Relaxed surfaces of LaFe3B4O12 (R32)

Miller indices refer to the conventional cell with roughly a = 9.6 Å, c = 7.6 Å. A slab's termination, or an adsorbate's site, needn't be the most stable one. Unless it was free, the lattice is the bulk crystal's, which may come from another functional.

A (10-11) slab (16 B, 12 Fe, 4 La and 48 O atoms), relaxed in r2SCAN+U with the first 20 atoms held:
80
Lattice="7.5664 0 0 0 9.6427 0 0 0 26.144" pbc="T T F"
O 7.361 3.001 6.66
O 3.576 7.821 6.661
B 0.552 2.225 7.449
O 4.028 2.785 7.365
B 4.335 7.046 7.449
O 0.243 7.604 7.366
O 0.538 0.822 7.462
O 4.326 5.643 7.461
La 2.892 0.054 7.732
La 6.679 4.878 7.73
O 5.241 0.82 7.841
O 1.461 5.641 7.842
Fe 2.935 4.322 7.919
Fe 6.715 9.144 7.918
B 5.047 2.185 8.06
B 1.265 7.006 8.06
O 1.49 2.835 8.305
O 5.272 7.657 8.305
O 5.777 2.905 8.993
O 1.994 7.728 8.993
O 3.15 4.135 9.843
O 6.933 8.957 9.843
O 3.043 1.139 9.923
O 6.827 5.961 9.922
Fe 1.806 2.629 10.317
Fe 5.589 7.45 10.316
B 4.026 0.499 10.628
O 0.246 1.383 10.618
O 0.241 3.941 10.636
B 0.245 5.32 10.627
O 4.029 6.204 10.617
O 4.025 8.762 10.636
B 0.26 0.006 10.651
B 4.043 4.827 10.651
Fe 6.203 2.662 10.871
Fe 2.42 7.483 10.871
O 5.018 1.153 11.308
O 1.236 5.974 11.308
O 4.921 4.133 11.45
O 1.138 8.954 11.449
O 2.26 2.877 12.215
O 6.044 7.697 12.215
O 6.521 2.798 12.944
O 2.741 7.622 12.943
B 2.979 2.147 13.102
B 6.763 6.968 13.102
O 2.918 0.793 13.27
O 6.701 5.614 13.27
La 5.257 0.064 13.507
Fe 5.253 4.331 13.469
La 1.475 4.885 13.509
Fe 1.47 9.153 13.47
O 7.548 0.778 13.567
O 3.765 5.601 13.569
B 7.471 2.137 13.689
B 3.688 6.959 13.689
O 3.879 2.828 13.919
O 0.098 7.648 13.918
O 0.702 2.848 14.539
O 4.486 7.67 14.538
O 5.473 4.162 15.493
O 1.689 8.984 15.492
O 5.443 1.218 15.709
O 1.66 6.04 15.71
Fe 4.138 2.67 15.855
Fe 0.354 7.491 15.856
B 2.664 0.006 16.277
O 2.654 1.415 16.316
O 2.659 3.965 16.325
B 6.448 4.828 16.277
O 6.438 6.236 16.316
O 6.443 8.786 16.325
B 6.47 0.551 16.397
B 2.687 5.372 16.397
Fe 0.957 2.671 16.452
Fe 4.74 7.494 16.452
O 7.4 4.125 16.913
O 3.616 8.947 16.914
O 7.483 1.204 16.983
O 3.7 6.025 16.982
